Relaxed surfaces of Sr5Al2Sb6 (Pbam)

Miller indices refer to the conventional cell with roughly a = 12.4 Å, b = 14.7 Å, c = 4.6 Å. A slab's termination, or an adsorbate's site, needn't be the most stable one. Unless it was free, the lattice is the bulk crystal's, which may come from another functional.

A (041) slab (16 Al, 48 Sb and 40 Sr atoms), relaxed in r2SCAN+rVV10:
104
Lattice="12.6922 0 0 0 23.3932 0 0 0 25.867" pbc="T T F"
Sb 8.348 2.669 7.913
Sb 10.691 14.366 7.913
Al 8.505 5.257 8.257
Sb 2.103 11.67 8.262
Sb 6.466 11.665 8.258
Al 10.534 16.953 8.257
Sb 4.244 23.366 8.262
Sb 12.572 23.361 8.258
Sr 5.096 3.094 8.497
Sr 11.646 3.11 8.484
Sr 1.25 14.791 8.497
Sr 7.392 14.806 8.484
Sr 8.449 9.015 8.684
Sr 10.59 20.711 8.684
Sb 10.692 6.519 8.763
Sr 0.082 9.1 8.763
Sb 8.347 18.215 8.763
Sr 6.264 20.796 8.763
Sb 6.146 6.472 8.904
Sb 0.2 18.169 8.904
Sr 4.302 9.391 9.051
Sr 2.044 21.088 9.051
Al 2.047 1.033 9.573
Sb 2.08 3.701 9.577
Al 4.299 12.73 9.573
Sb 4.267 15.398 9.577
Al 8.552 1.92 10.532
Al 10.486 13.616 10.532
Sb 10.64 10.858 10.679
Sb 8.398 22.555 10.679
Sb 2.038 8.167 11.224
Sb 4.308 19.864 11.224
Sb 6.521 8.125 11.277
Sb 12.517 19.822 11.277
Sr 1.195 11.413 11.437
Sr 7.432 11.451 11.438
Sr 5.151 23.11 11.437
Sr 11.607 23.148 11.438
Sr 8.598 5.434 11.55
Sr 0.024 5.487 11.453
Sr 10.44 17.13 11.55
Sr 6.322 17.184 11.453
Sr 4.099 5.556 11.62
Sr 2.247 17.252 11.62
Sb 6.206 2.889 11.768
Sb 10.7 2.894 11.784
Sb 0.14 14.586 11.768
Sb 8.339 14.591 11.784
Sb 2.04 0.183 12.307
Sb 4.306 11.879 12.307
Al 4.149 9.192 12.585
Al 2.197 20.888 12.585
Al 10.495 9.97 13.282
Al 8.543 21.667 13.282
Sb 10.653 7.283 13.56
Sb 8.386 18.98 13.56
Sb 1.993 4.571 14.083
Sb 6.486 4.576 14.099
Sb 4.353 16.268 14.083
Sb 12.552 16.273 14.099
Sr 8.593 1.91 14.247
Sr 10.445 13.607 14.247
Sr 4.094 2.032 14.317
Sr 2.252 13.728 14.317
Sr 12.668 1.978 14.415
Sr 1.086 7.711 14.429
Sr 7.541 7.749 14.43
Sr 6.37 13.675 14.415
Sr 5.26 19.408 14.429
Sr 11.498 19.445 14.43
Sb 0.175 11.037 14.591
Sb 8.384 10.995 14.643
Sb 6.171 22.734 14.591
Sb 10.655 22.692 14.643
Sb 4.294 8.304 15.188
Sb 2.052 20 15.188
Al 4.14 5.546 15.335
Al 2.206 17.242 15.335
Sb 10.613 3.764 16.29
Al 10.646 6.432 16.294
Sb 8.426 15.461 16.29
Al 8.393 18.129 16.294
Sr 10.648 9.771 16.816
Sr 8.39 21.467 16.816
Sb 6.546 0.993 16.963
Sb 12.492 12.69 16.963
Sb 2.001 0.947 17.104
Sr 6.428 10.062 17.104
Sb 4.346 12.643 17.104
Sr 12.61 21.759 17.104
Sr 2.103 10.147 17.183
Sr 4.244 21.844 17.183
Sr 1.046 4.356 17.383
Sr 7.597 4.371 17.37
Sr 5.3 16.052 17.383
Sr 11.442 16.068 17.37
Al 4.187 2.209 17.61
Sb 0.12 7.497 17.609
Sb 8.449 7.492 17.605
Al 2.159 13.905 17.61
Sb 6.226 19.194 17.609
Sb 10.59 19.189 17.605
Sb 4.345 4.796 17.955
Sb 2.002 16.493 17.955

A (110) slab (16 Al, 48 Sb and 40 Sr atoms), relaxed in r2SCAN+rVV10 with the first 62 atoms held:
104
Lattice="9.1445 0 0 0 19.3351 0 0 0 34.5496" pbc="T T F"
Sr 0 1.545 12.225
Sr 4.572 1.545 12.225
Sr 0 6.338 12.484
Sr 4.572 6.338 12.484
Sr 0 10.905 12.492
Sr 4.572 10.905 12.492
Sb 0 17.298 12.549
Sb 4.572 17.298 12.549
Sb 2.286 13.456 12.944
Sb 6.858 13.456 12.944
Sb 2.286 4.019 13.209
Sb 6.858 4.019 13.209
Al 2.286 16.236 13.666
Al 6.858 16.236 13.666
Al 2.286 8.758 14.357
Al 6.858 8.758 14.357
Sb 2.286 1.64 14.814
Sb 6.858 1.64 14.814
Sb 2.286 11.538 15.079
Sb 6.858 11.538 15.079
Sb 0 7.697 15.475
Sb 4.572 7.697 15.475
Sr 0 14.089 15.531
Sr 4.572 14.089 15.531
Sr 0 18.657 15.539
Sr 4.572 18.657 15.539
Sr 0 4.115 15.798
Sr 4.572 4.115 15.798
Sb 2.286 16.389 16.354
Sb 6.858 16.389 16.354
Sr 0 10.5 17.275
Sr 4.572 10.5 17.275
Al 2.286 1.971 17.667
Al 6.858 1.971 17.667
Sb 2.286 4.612 18.19
Sb 6.858 4.612 18.19
Sb 0 0.717 18.564
Sb 4.572 0.717 18.564
Sr 0 6.996 18.799
Sr 4.572 6.996 18.799
Sr 0 16.663 18.799
Sr 4.572 16.663 18.799
Sb 0 13.274 19.034
Sb 4.572 13.274 19.034
Sb 2.286 9.379 19.409
Sb 6.858 9.379 19.409
Al 2.286 12.021 19.931
Al 6.858 12.021 19.931
Sr 0 3.491 20.323
Sr 4.572 3.491 20.323
Sb 2.286 16.937 21.244
Sb 6.858 16.937 21.244
Sr 0 9.877 21.8
Sr 4.572 9.877 21.8
Sb 0 6.295 22.123
Sb 4.572 6.295 22.123
Sr 0 14.669 22.059
Sr 4.572 14.669 22.059
Sr 0 19.237 22.067
Sr 4.572 19.237 22.067
Sb 2.286 2.453 22.519
Sb 6.858 2.453 22.519
Sr 0 2.352 7.93
Al 2.295 13.055 8.539
Al 6.849 13.055 8.539
Sb 2.29 15.623 8.677
Sb 6.854 15.623 8.677
Sb 4.572 11.648 8.933
Sb 0 11.67 8.92
Sr 4.572 18.029 9.171
Sr 0 8.437 9.329
Sr 4.572 8.37 9.326
Sr 0 17.924 9.316
Sb 4.572 5.003 9.424
Sb 0 5.052 9.464
Sb 2.279 1.071 9.757
Sb 6.866 1.071 9.757
Al 2.354 3.721 10.298
Al 6.79 3.721 10.298
Sr 0 14.514 10.794
Sr 4.572 14.543 10.79
Sb 2.283 8.609 11.643
Sb 6.862 8.609 11.643
Sb 2.287 12.33 22.744
Sb 6.858 12.33 22.744
Al 2.273 5.287 23.29
Al 6.872 5.287 23.29
Al 2.233 17.026 23.955
Al 6.912 17.026 23.955
Sb 2.274 10.089 24.576
Sb 6.871 10.089 24.576
Sb 2.169 0.511 24.698
Sb 6.976 0.511 24.698
Sr 4.572 3.261 24.875
Sr 0 3.159 25.011
Sb 4.572 15.874 25.103
Sr 0 7.535 25.176
Sr 4.572 7.538 25.171
Sr 4.572 12.391 25.157
Sr 0 12.484 25.154
Sb 0 16.012 25.168
Sb 2.284 5.366 25.953
Sb 6.86 5.366 25.953
Sr 4.572 18.675 26.429

A (010) slab (8 Al, 24 Sb and 20 Sr atoms), relaxed in r2SCAN+rVV10:
52
Lattice="9.1445 0 0 0 12.6922 0 0 0 29.9861" pbc="T T F"
Sr 0 12.62 8.058
Sr 0 4.248 8.229
Sr 4.572 4.125 8.265
Sb 2.307 6.343 9.016
Sb 6.837 6.343 9.016
Sb 2.229 1.997 9.075
Sb 6.915 1.997 9.075
Sb 4.572 10.619 10.416
Sb 0 10.687 10.578
Al 2.25 4.264 10.783
Al 6.894 4.264 10.783
Sr 0 7.452 11.139
Sr 4.572 1.06 11.175
Sr 4.572 7.426 11.158
Sr 0 1.226 11.454
Al 2.346 10.445 11.967
Al 6.799 10.445 11.967
Sb 4.572 4.177 12.296
Sb 0 4.304 12.393
Sb 2.314 0.147 13.586
Sb 6.83 0.147 13.586
Sb 2.28 8.294 13.552
Sb 6.864 8.294 13.552
Sr 0 10.476 14.731
Sr 4.572 10.452 14.696
Sr 4.572 6.305 14.948
Sr 0 6.387 15.038
Sr 0 2.24 15.29
Sr 4.572 2.216 15.255
Sb 2.292 4.399 16.434
Sb 6.853 4.399 16.434
Sb 2.258 12.545 16.4
Sb 6.886 12.545 16.4
Sb 4.572 8.388 17.594
Sb 0 8.516 17.69
Al 2.226 2.247 18.019
Al 6.918 2.247 18.019
Sr 4.572 11.467 18.532
Sr 4.572 5.24 18.847
Sr 0 5.267 18.829
Sr 0 11.633 18.811
Al 2.322 8.428 19.203
Al 6.823 8.428 19.203
Sb 4.572 2.006 19.408
Sb 0 2.073 19.57
Sb 2.343 10.695 20.911
Sb 6.801 10.695 20.911
Sb 2.265 6.349 20.97
Sb 6.879 6.349 20.97
Sr 0 8.567 21.721
Sr 4.572 8.445 21.757
Sr 4.572 0.073 21.928

A (120) slab (16 Al, 48 Sb and 40 Sr atoms), relaxed in r2SCAN+rVV10:
104
Lattice="9.1445 0 0 0 29.2766 0 0 0 28.0469" pbc="T T F"
Sr 0 0.121 7.941
Sb 4.572 8.755 7.884
Sb 0 8.082 8.371
Sr 4.572 23.232 8.369
Sr 0 23.262 8.371
Sb 2.286 13.811 8.702
Sb 6.859 13.811 8.702
Sb 4.572 26.264 8.847
Sb 0 26.284 8.928
Sr 4.572 16.055 9.144
Sr 0 16.053 9.16
Sb 3.061 6.193 9.451
Sb 6.083 6.193 9.451
Al 2.343 8.81 9.505
Al 6.802 8.81 9.505
Sb 2.163 1.25 9.904
Sb 6.981 1.25 9.904
Sr 0 11.676 9.919
Sr 0 3.953 9.964
Sr 4.572 11.73 9.971
Sr 4.572 3.384 10.221
Al 2.326 25.422 10.211
Al 6.818 25.422 10.211
Sb 2.274 22.615 10.468
Sb 6.871 22.615 10.468
Sb 2.283 17.717 10.889
Sb 6.862 17.717 10.889
Sr 4.572 20.084 10.918
Sr 0 20.112 11.058
Sr 4.572 28.605 11.125
Al 2.296 14.747 11.242
Al 6.849 14.747 11.242
Sr 0 28.541 11.489
Sb 2.301 10.047 11.836
Sb 6.844 10.047 11.836
Sr 0 7.592 11.88
Sr 4.572 7.629 12.093
Sb 2.275 4.96 12.223
Sb 6.869 4.96 12.223
Al 2.194 2.203 12.476
Al 6.951 2.203 12.476
Sb 0 14.091 12.564
Sb 4.572 14.106 12.622
Sb 2.308 26.492 12.736
Sb 6.836 26.492 12.736
Sr 4.572 23.907 12.773
Sr 0 23.863 12.888
Sr 0 17.293 13.406
Sr 4.572 17.288 13.386
Sb 4.572 1.395 13.716
Sb 0 1.394 13.926
Sr 0 10.981 14.001
Sr 4.572 11.029 14.046
Sb 4.572 20.615 14.121
Sb 0 20.615 14.331
Sr 4.572 4.717 14.641
Sr 0 4.722 14.661
Sr 4.572 27.423 15.159
Sb 2.264 24.795 15.311
Sb 6.881 24.795 15.311
Sr 0 27.38 15.274
Sb 0 7.904 15.425
Sb 4.572 7.919 15.483
Al 2.379 19.806 15.571
Al 6.766 19.806 15.571
Sb 2.297 17.05 15.824
Sb 6.848 17.05 15.824
Sr 0 14.381 15.954
Sb 2.272 11.963 16.211
Sb 6.873 11.963 16.211
Sr 4.572 14.417 16.167
Sr 4.572 22.745 16.558
Al 2.276 7.262 16.805
Al 6.868 7.262 16.805
Sr 0 22.681 16.921
Sr 4.572 1.898 16.989
Sr 0 1.926 17.129
Sb 2.29 4.292 17.158
Sb 6.855 4.292 17.158
Sb 2.299 28.672 17.579
Sb 6.846 28.672 17.579
Sr 0 18.626 17.826
Al 2.246 25.864 17.836
Al 6.899 25.864 17.836
Sr 0 10.28 18.076
Sr 4.572 10.333 18.128
Sr 4.572 18.057 18.083
Sb 2.409 20.759 18.143
Sb 6.735 20.759 18.143
Al 2.23 13.199 18.542
Al 6.915 13.199 18.542
Sb 1.511 15.817 18.596
Sb 7.634 15.817 18.596
Sr 0 5.955 18.903
Sr 4.572 5.957 18.887
Sb 4.572 25.002 19.118
Sb 0 25.022 19.2
Sb 2.286 8.198 19.344
Sb 6.858 8.198 19.344
Sb 4.572 13.928 19.676
Sr 4.572 28.024 19.676
Sr 0 28.054 19.678
Sr 4.572 21.889 20.106
Sb 0 13.255 20.163
